Relaxed structures from a DFT study of SiHMe3 adsorbed on Ru(0001), with a full layer of H in fcc hollows

They can include metastable forms and reference structures, such as a clean host or a free molecule. Learned potentials proposed many of the starting structures, and made any amorphous part.

A slab (C3H26Ru64Si), relaxed in r2SCAN+rVV10 with the first 32 atoms held:
94
Lattice="10.788 0 0 -5.394 9.3427 0 0 0 28" pbc="T T F"
Ru 0 1.557 5
Ru 2.697 1.557 5
Ru 5.394 1.557 5
Ru 8.091 1.557 5
Ru -1.349 3.893 5
Ru 1.349 3.893 5
Ru 4.045 3.893 5
Ru 6.743 3.893 5
Ru -2.697 6.229 5
Ru 0 6.229 5
Ru 2.697 6.229 5
Ru 5.394 6.229 5
Ru -4.045 8.564 5
Ru -1.349 8.564 5
Ru 1.349 8.564 5
Ru 4.045 8.564 5
Ru 1.349 0.779 7.126
Ru 4.045 0.779 7.126
Ru 6.743 0.779 7.126
Ru 9.44 0.779 7.126
Ru 0 3.114 7.126
Ru 2.697 3.114 7.126
Ru 5.394 3.114 7.126
Ru 8.091 3.114 7.126
Ru -1.349 5.45 7.126
Ru 1.349 5.45 7.126
Ru 4.045 5.45 7.126
Ru 6.743 5.45 7.126
Ru -2.697 7.786 7.126
Ru 0 7.786 7.126
Ru 2.697 7.786 7.126
Ru 5.394 7.786 7.126
Ru 0.008 1.553 9.244
Ru 2.699 1.552 9.247
Ru 5.396 1.556 9.225
Ru 8.098 1.556 9.225
Ru -1.345 3.888 9.225
Ru 1.354 3.89 9.233
Ru 4.051 3.888 9.224
Ru 6.747 3.89 9.241
Ru -2.695 6.227 9.225
Ru 0.004 6.225 9.23
Ru 2.703 6.226 9.23
Ru 5.401 6.226 9.224
Ru -4.04 8.566 9.247
Ru -1.344 8.562 9.233
Ru 1.354 8.562 9.23
Ru 4.051 8.562 9.233
Ru 4.062 0.774 11.335
Ru 6.748 0.778 11.33
Ru 9.437 0.776 11.336
Ru 0.001 3.118 11.336
Ru 2.712 3.12 11.337
Ru 5.398 3.11 11.335
Ru 8.102 3.108 11.335
Ru -1.345 5.446 11.33
Ru 4.053 5.446 11.332
Ru 6.749 5.449 11.335
Ru 1.356 5.45 11.334
Ru -2.685 7.774 11.335
Ru 0.01 7.78 11.335
Ru 2.701 7.779 11.334
Ru 5.396 7.771 11.337
Ru 1.355 0.775 11.395
H 1.36 2.494 12.348
H -2.559 9.263 12.35
H 5.263 9.254 12.349
H 8.092 0.001 12.368
H -1.317 2.317 12.388
H 4.026 2.316 12.386
H 6.754 2.335 12.37
H -2.691 4.662 12.37
H 0 4.671 12.368
H 2.714 4.67 12.373
H 5.408 4.664 12.37
H -4.038 7.034 12.386
H -1.336 6.994 12.372
H 1.357 7.002 12.376
H 4.056 6.993 12.373
H 0.018 9.338 12.372
H 1.347 0.78 13.385
Si 1.327 0.798 14.911
H 9.684 0.367 14.986
H 3.771 0.459 15.032
H 0.396 3.086 14.976
H 2.16 3.125 14.989
H 5.198 8.197 15.005
H -2.474 8.257 15.037
C 1.286 2.599 15.381
C 5.178 9.219 15.392
C -2.499 9.279 15.423
H 1.276 2.721 16.468
H -2.41 9.233 16.511
H 5.072 9.169 16.479

A slab (C3H26Ru64Si), relaxed in r2SCAN+rVV10 with the first 32 atoms held:
94
Lattice="10.788 0 0 -5.394 9.3427 0 0 0 28" pbc="T T F"
Ru 0 1.557 5
Ru 2.697 1.557 5
Ru 5.394 1.557 5
Ru 8.091 1.557 5
Ru -1.349 3.893 5
Ru 1.349 3.893 5
Ru 4.045 3.893 5
Ru 6.743 3.893 5
Ru -2.697 6.229 5
Ru 0 6.229 5
Ru 2.697 6.229 5
Ru 5.394 6.229 5
Ru -4.045 8.564 5
Ru -1.349 8.564 5
Ru 1.349 8.564 5
Ru 4.045 8.564 5
Ru 1.349 0.779 7.126
Ru 4.045 0.779 7.126
Ru 6.743 0.779 7.126
Ru 9.44 0.779 7.126
Ru 0 3.114 7.126
Ru 2.697 3.114 7.126
Ru 5.394 3.114 7.126
Ru 8.091 3.114 7.126
Ru -1.349 5.45 7.126
Ru 1.349 5.45 7.126
Ru 4.045 5.45 7.126
Ru 6.743 5.45 7.126
Ru -2.697 7.786 7.126
Ru 0 7.786 7.126
Ru 2.697 7.786 7.126
Ru 5.394 7.786 7.126
Ru 0.006 1.554 9.234
Ru 2.701 1.554 9.235
Ru 5.399 1.555 9.231
Ru 8.096 1.555 9.23
Ru -1.344 3.89 9.231
Ru 1.353 3.89 9.232
Ru 4.051 3.89 9.23
Ru 6.747 3.89 9.234
Ru -2.692 6.226 9.231
Ru 0.005 6.225 9.231
Ru 2.702 6.226 9.232
Ru 5.4 6.225 9.23
Ru -4.04 8.562 9.235
Ru -1.343 8.561 9.232
Ru 1.354 8.562 9.232
Ru 4.05 8.561 9.233
Ru 1.357 0.774 11.34
Ru 4.053 0.774 11.336
Ru 6.751 0.775 11.336
Ru 9.447 0.775 11.338
Ru 0.007 3.11 11.338
Ru 2.704 3.11 11.336
Ru 5.402 3.11 11.338
Ru 8.1 3.109 11.337
Ru -1.341 5.446 11.337
Ru 1.355 5.447 11.337
Ru 4.054 5.446 11.336
Ru 6.75 5.447 11.337
Ru -2.689 7.781 11.338
Ru 0.008 7.78 11.336
Ru 2.704 7.781 11.338
Ru 5.402 7.781 11.337
H -1.333 2.328 12.377
H 4.054 2.33 12.371
H 6.751 2.33 12.374
H 1.356 2.354 12.365
H -2.687 4.666 12.372
H 0.01 4.665 12.374
H 2.708 4.673 12.367
H 5.403 4.664 12.374
H -4.034 7.008 12.376
H -1.339 7.002 12.374
H 1.358 7.001 12.374
H 4.056 7 12.373
H -2.669 9.323 12.365
H 0.017 9.333 12.367
H 2.706 9.338 12.373
H 5.381 9.323 12.365
H 1.243 0.712 14.367
H 4.309 0.748 14.523
H 2.793 3.357 14.521
H 1.24 3.535 15.338
H -1.7 8.655 15.341
C 3.763 0.401 15.404
C 2.22 3.056 15.402
Si 2.073 1.195 15.513
H 4.365 0.648 16.283
H 2.733 3.458 16.281
C 1.214 0.697 17.098
H 0.217 1.138 17.163
H -4.29 8.955 17.165
H 1.783 1.029 17.971

A slab (C3H26Ru64Si), relaxed in r2SCAN+rVV10 with the first 32 atoms held:
94
Lattice="10.788 0 0 -5.394 9.3427 0 0 0 28" pbc="T T F"
Ru 0 1.557 5
Ru 2.697 1.557 5
Ru 5.394 1.557 5
Ru 8.091 1.557 5
Ru -1.349 3.893 5
Ru 1.349 3.893 5
Ru 4.045 3.893 5
Ru 6.743 3.893 5
Ru -2.697 6.229 5
Ru 0 6.229 5
Ru 2.697 6.229 5
Ru 5.394 6.229 5
Ru -4.045 8.564 5
Ru -1.349 8.564 5
Ru 1.349 8.564 5
Ru 4.045 8.564 5
Ru 1.349 0.779 7.126
Ru 4.045 0.779 7.126
Ru 6.743 0.779 7.126
Ru 9.44 0.779 7.126
Ru 0 3.114 7.126
Ru 2.697 3.114 7.126
Ru 5.394 3.114 7.126
Ru 8.091 3.114 7.126
Ru -1.349 5.45 7.126
Ru 1.349 5.45 7.126
Ru 4.045 5.45 7.126
Ru 6.743 5.45 7.126
Ru -2.697 7.786 7.126
Ru 0 7.786 7.126
Ru 2.697 7.786 7.126
Ru 5.394 7.786 7.126
Ru 0.008 1.553 9.245
Ru 2.699 1.552 9.248
Ru 5.396 1.556 9.225
Ru 8.098 1.556 9.226
Ru -1.345 3.888 9.225
Ru 1.354 3.889 9.232
Ru 4.051 3.888 9.225
Ru 6.747 3.89 9.239
Ru -2.695 6.227 9.225
Ru 0.005 6.225 9.23
Ru 2.703 6.225 9.231
Ru 5.401 6.226 9.225
Ru -4.04 8.565 9.248
Ru -1.344 8.562 9.232
Ru 1.354 8.562 9.23
Ru 4.051 8.562 9.232
Ru 4.063 0.773 11.336
Ru 6.748 0.778 11.33
Ru 9.438 0.773 11.336
Ru 0.004 3.118 11.337
Ru 2.709 3.121 11.337
Ru 5.399 3.11 11.334
Ru 8.101 3.108 11.335
Ru -1.345 5.445 11.33
Ru 1.357 5.45 11.334
Ru 4.053 5.446 11.333
Ru 6.749 5.447 11.334
Ru -2.683 7.774 11.335
Ru 0.01 7.78 11.334
Ru 2.701 7.779 11.334
Ru 5.395 7.772 11.338
Ru 1.355 0.775 11.395
H 8.09 0.002 12.369
H -1.319 2.32 12.38
H 4.029 2.317 12.378
H 6.754 2.335 12.371
H 1.359 2.499 12.357
H -2.69 4.662 12.371
H -0.002 4.67 12.369
H 2.716 4.67 12.374
H 5.407 4.664 12.371
H -4.038 7.03 12.378
H -1.335 6.991 12.372
H 1.357 7.002 12.374
H 4.057 6.992 12.374
H 5.259 9.25 12.357
H -2.553 9.261 12.356
H 0.019 9.34 12.373
H 1.349 0.778 13.372
Si 1.351 0.777 14.898
H 9.67 0.861 14.975
H 3.721 1.466 15.013
H -0.431 2.486 15.014
H 2.658 2.874 14.97
H 6.159 7.722 15.008
H -2.878 7.942 14.976
C -0.307 1.466 15.387
C 2.777 1.87 15.385
C -3.81 8.339 15.385
H -0.417 1.487 16.475
H 2.849 1.958 16.472
H -3.777 8.232 16.472

A slab (C3H26Ru64Si), relaxed in rev-vdW-DF2 with the first 32 atoms held:
94
Lattice="10.8452 0 0 -5.4226 9.3922 0 0 0 28.1484" pbc="T T F"
Ru 0 1.565 5.027
Ru 2.711 1.565 5.027
Ru 5.423 1.565 5.027
Ru 8.134 1.565 5.027
Ru -1.356 3.914 5.027
Ru 1.356 3.914 5.027
Ru 4.066 3.914 5.027
Ru 6.779 3.914 5.027
Ru -2.711 6.262 5.027
Ru 0 6.262 5.027
Ru 2.711 6.262 5.027
Ru 5.423 6.262 5.027
Ru -4.066 8.609 5.027
Ru -1.356 8.609 5.027
Ru 1.356 8.609 5.027
Ru 4.066 8.609 5.027
Ru 1.356 0.783 7.164
Ru 4.066 0.783 7.164
Ru 6.779 0.783 7.164
Ru 9.49 0.783 7.164
Ru 0 3.131 7.164
Ru 2.711 3.131 7.164
Ru 5.423 3.131 7.164
Ru 8.134 3.131 7.164
Ru -1.356 5.479 7.164
Ru 1.356 5.479 7.164
Ru 4.066 5.479 7.164
Ru 6.779 5.479 7.164
Ru -2.711 7.827 7.164
Ru 0 7.827 7.164
Ru 2.711 7.827 7.164
Ru 5.423 7.827 7.164
Ru 0.006 1.562 9.282
Ru 2.715 1.562 9.282
Ru 5.428 1.563 9.279
Ru 8.139 1.563 9.279
Ru -1.351 3.911 9.28
Ru 1.361 3.911 9.28
Ru 4.073 3.91 9.279
Ru 6.783 3.911 9.282
Ru -2.707 6.258 9.28
Ru 0.005 6.258 9.28
Ru 2.717 6.259 9.281
Ru 5.428 6.258 9.279
Ru -4.062 8.607 9.282
Ru -1.351 8.607 9.28
Ru 1.361 8.607 9.281
Ru 4.072 8.607 9.281
Ru 1.363 0.779 11.398
Ru 4.074 0.779 11.394
Ru 6.785 0.779 11.395
Ru 9.496 0.779 11.396
Ru 0.007 3.127 11.396
Ru 2.718 3.127 11.394
Ru 5.429 3.127 11.396
Ru 8.142 3.126 11.396
Ru -1.349 5.475 11.396
Ru 1.362 5.476 11.395
Ru 4.074 5.475 11.395
Ru 6.785 5.476 11.396
Ru -2.704 7.823 11.396
Ru 0.007 7.822 11.395
Ru 2.718 7.823 11.396
Ru 5.429 7.823 11.396
H -1.341 2.341 12.444
H 4.073 2.342 12.439
H 6.786 2.343 12.442
H 1.363 2.363 12.433
H -2.702 4.691 12.44
H 0.01 4.69 12.442
H 2.721 4.695 12.436
H 5.431 4.689 12.442
H -4.057 7.045 12.443
H -1.347 7.04 12.442
H 1.364 7.039 12.442
H 4.077 7.038 12.441
H -2.687 9.376 12.433
H 0.013 9.385 12.437
H 2.72 9.388 12.441
H 5.413 9.376 12.435
H 1.26 0.714 14.464
H 4.327 0.734 14.646
H 2.787 3.373 14.645
C 3.778 0.396 15.539
C 2.224 3.062 15.539
H 1.235 3.543 15.493
H -1.713 8.69 15.492
Si 2.077 1.19 15.633
H 4.382 0.66 16.422
H 2.753 3.457 16.421
C 1.193 0.675 17.21
H 0.187 1.117 17.264
H -4.341 8.974 17.264
H 1.752 1.001 18.1

A slab (C3H26Ru64Si), relaxed in vdW-DF2 with the first 32 atoms held:
94
Lattice="11.1785 0 0 -5.5893 9.6809 0 0 0 29.0136" pbc="T T F"
Ru 0 1.613 5.181
Ru 2.795 1.613 5.181
Ru 5.589 1.613 5.181
Ru 8.384 1.613 5.181
Ru -1.398 4.034 5.181
Ru 1.398 4.034 5.181
Ru 4.191 4.034 5.181
Ru 6.987 4.034 5.181
Ru -2.795 6.455 5.181
Ru 0 6.455 5.181
Ru 2.795 6.455 5.181
Ru 5.589 6.455 5.181
Ru -4.191 8.874 5.181
Ru -1.398 8.874 5.181
Ru 1.398 8.874 5.181
Ru 4.191 8.874 5.181
Ru 1.398 0.807 7.384
Ru 4.191 0.807 7.384
Ru 6.987 0.807 7.384
Ru 9.782 0.807 7.384
Ru 0 3.227 7.384
Ru 2.795 3.227 7.384
Ru 5.589 3.227 7.384
Ru 8.384 3.227 7.384
Ru -1.398 5.647 7.384
Ru 1.398 5.647 7.384
Ru 4.191 5.647 7.384
Ru 6.987 5.647 7.384
Ru -2.795 8.068 7.384
Ru 0 8.068 7.384
Ru 2.795 8.068 7.384
Ru 5.589 8.068 7.384
Ru 0.006 1.61 9.567
Ru 2.8 1.61 9.566
Ru 5.595 1.611 9.565
Ru 8.39 1.611 9.565
Ru -1.392 4.031 9.565
Ru 1.403 4.031 9.566
Ru 4.198 4.031 9.564
Ru 6.992 4.031 9.567
Ru -2.789 6.451 9.566
Ru 0.005 6.451 9.565
Ru 2.8 6.451 9.566
Ru 5.595 6.451 9.565
Ru -4.186 8.871 9.567
Ru -1.392 8.871 9.566
Ru 1.403 8.871 9.566
Ru 4.197 8.871 9.567
Ru 1.403 0.803 11.745
Ru 4.198 0.803 11.744
Ru 6.993 0.804 11.746
Ru 9.788 0.803 11.747
Ru 0.006 3.224 11.747
Ru 2.801 3.224 11.744
Ru 5.595 3.223 11.747
Ru 8.391 3.223 11.747
Ru -1.391 5.644 11.747
Ru 1.403 5.644 11.747
Ru 4.199 5.644 11.746
Ru 6.993 5.645 11.747
Ru -2.788 8.064 11.747
Ru 0.007 8.063 11.747
Ru 2.801 8.064 11.747
Ru 5.596 8.064 11.747
H -1.387 2.416 12.772
H 1.402 2.429 12.76
H 4.196 2.416 12.768
H 6.991 2.417 12.77
H -2.789 4.837 12.768
H 0.007 4.836 12.771
H 2.801 4.84 12.765
H 5.595 4.835 12.77
H -4.185 7.261 12.772
H -1.392 7.259 12.771
H 1.403 7.257 12.77
H 4.198 7.256 12.769
H -2.78 9.671 12.761
H 0.008 9.676 12.766
H 2.8 9.678 12.769
H 5.584 9.671 12.764
H 1.307 0.775 15.064
H 4.386 0.787 15.087
H 2.831 3.454 15.082
C 3.885 0.485 16.011
C 2.315 3.169 16.003
H 1.33 3.644 15.991
H -1.774 9.074 16.008
Si 2.175 1.286 16.163
H 4.528 0.777 16.847
H 2.879 3.591 16.842
C 1.372 0.823 17.814
H 0.376 1.263 17.907
H -4.323 9.42 17.912
H 1.972 1.177 18.657
